Relaxed surfaces of Sc5Ir4Au2Na (P4/mmm)

Miller indices refer to the conventional cell with roughly a = 3.2 Å, c = 20.6 Å. A slab's termination, or an adsorbate's site, needn't be the most stable one. Unless it was free, the lattice is the bulk crystal's, which may come from another functional.

A (218) slab (18 Au, 36 Ir, 9 Na and 45 Sc atoms), relaxed in r2SCAN:
108
Lattice="7.1235 0 0 -1.4247 23.8376 0 0 0 26.1816" pbc="T T F"
Sc 5.742 10.834 7.45
Na 0.241 15.584 7.654
Sc 1.407 7.453 7.791
Ir 3.611 9.389 7.835
Au 1.771 18.313 7.807
Sc 4.262 3.887 8.168
Ir 6.421 5.788 8.225
Au 4.966 13.507 8.32
Sc 2.721 11.637 8.502
Sc 0.003 0.348 8.587
Ir 2.144 2.243 8.642
Sc 1.394 20.987 8.686
Na 4.161 16.577 8.767
Ir 0.625 9.941 8.859
Sc 5.626 8.115 8.951
Au -0.702 19.02 8.964
Ir 3.613 22.493 9.056
Ir 3.461 6.351 9.169
Sc 1.354 4.607 9.307
Au 2.136 14.312 9.54
Ir 6.318 2.8 9.56
Au 3.657 19.604 9.554
Sc 4.22 1.064 9.715
Sc -0.015 12.427 9.825
Ir 0.628 23.128 10.041
Ir 4.972 10.718 10.058
Sc 2.833 8.891 10.243
Sc 5.672 21.425 10.167
Ir 0.716 7.152 10.434
Na 1.433 17.39 10.467
Sc 5.687 5.364 10.624
Au -0.743 15.099 10.7
Ir 3.57 3.616 10.822
Sc 1.415 1.852 11.039
Sc 4.251 13.138 11.021
Ir 6.423 0.08 11.275
Ir 2.129 11.426 11.256
Sc 2.854 22.084 11.42
Sc -0.016 9.611 11.468
Au 0.72 20.286 11.526
Ir 4.981 7.863 11.676
Na 5.59 18.072 11.687
Sc 2.845 6.086 11.82
Au 3.556 15.776 11.958
Ir 0.715 4.337 12.051
Sc 5.695 2.56 12.217
Sc 1.412 13.888 12.282
Ir 3.571 0.759 12.484
Ir -0.717 12.141 12.456
Sc 4.264 10.339 12.706
Sc 0.023 22.862 12.676
Ir 2.139 8.577 12.898
Au 5.024 20.983 12.945
Sc 0 6.812 13.091
Na 2.849 18.731 13.091
Au 0.675 16.478 13.237
Ir 4.985 5.047 13.283
Sc 2.859 3.285 13.476
Sc 5.676 14.599 13.506
Ir 0.717 1.483 13.725
Ir 3.552 12.865 13.698
Sc 4.286 23.573 13.9
Sc 1.429 11.064 13.964
Ir 6.409 9.287 14.131
Au 2.143 21.686 14.223
Sc 4.279 7.538 14.362
Ir 2.143 5.762 14.506
Na 0.109 19.389 14.494
Sc 0.016 4.013 14.714
Au 4.979 17.176 14.655
Sc 2.845 15.377 14.762
Ir 4.994 2.198 14.926
Ir 0.7 13.544 14.906
Sc 5.709 11.772 15.142
Sc 2.873 0.486 15.16
Ir 3.554 10.008 15.359
Au -0.682 22.363 15.482
Sc 1.437 8.261 15.557
Ir 6.408 6.472 15.748
Na 4.266 20.072 15.715
Sc 4.291 4.733 15.938
Sc 0.027 16.036 16.015
Ir 2.151 2.906 16.123
Ir 5.071 14.334 16.14
Sc 0.015 1.197 16.357
Sc 2.903 12.56 16.467
Ir 0.805 10.824 16.621
Au 2.042 17.858 16.627
Au 3.563 23.149 16.642
Sc 5.77 9.017 16.874
Ir 3.662 7.273 17.012
Ir 2.086 14.969 17.125
Sc 1.497 5.509 17.231
Au -0.723 18.442 17.218
Ir 6.499 3.683 17.322
Na 1.538 20.885 17.414
Ir 4.979 11.381 17.539
Sc 4.304 16.474 17.496
Sc -0.003 13.276 17.594
Sc 4.403 1.987 17.679
Au 2.158 0.117 17.862
Ir 0.703 7.836 17.957
Sc 2.862 9.737 18.013
Ir 3.513 4.235 18.347
Sc 5.717 6.171 18.391
Au 3.928 19.149 18.374
Na 5.457 21.877 18.528
Sc 1.381 2.79 18.732
